Relaxed surfaces of ZnHgBiI (Pmma)

Miller indices refer to the conventional cell with roughly a = 11.5 Å, b = 4.7 Å, c = 10.2 Å. A slab's termination, or an adsorbate's site, needn't be the most stable one. Unless it was free, the lattice is the bulk crystal's, which may come from another functional.

A (001) slab (8 Bi, 8 Hg, 8 I and 8 Zn atoms), relaxed in r2SCAN+rVV10:
32
Lattice="4.734 0 0 0 11.7896 0 0 0 32.8493" pbc="T T F"
I 0 2.947 7.073
Bi 2.367 6.059 8.853
Bi 2.367 11.625 8.853
Zn 0 1.127 9.045
Zn 0 4.768 9.045
Hg 2.367 8.842 9.157
I 0 2.947 11.133
Hg 2.367 5.917 11.657
Hg 2.367 11.767 11.657
I 0 8.842 12.032
Hg 2.367 2.947 14.076
Zn 0 6.952 14.055
Zn 0 10.732 14.055
Bi 2.367 0.18 14.477
Bi 2.367 5.715 14.477
I 0 8.842 16.038
I 0 2.947 16.811
Bi 2.367 6.075 18.372
Bi 2.367 11.61 18.372
Zn 0 1.057 18.795
Zn 0 4.838 18.795
Hg 2.367 8.842 18.773
I 0 2.947 20.818
Hg 2.367 0.023 21.192
Hg 2.367 5.872 21.192
I 0 8.842 21.716
Hg 2.367 2.947 23.692
Zn 0 7.022 23.804
Zn 0 10.662 23.804
Bi 2.367 0.165 23.996
Bi 2.367 5.73 23.996
I 0 8.842 25.776
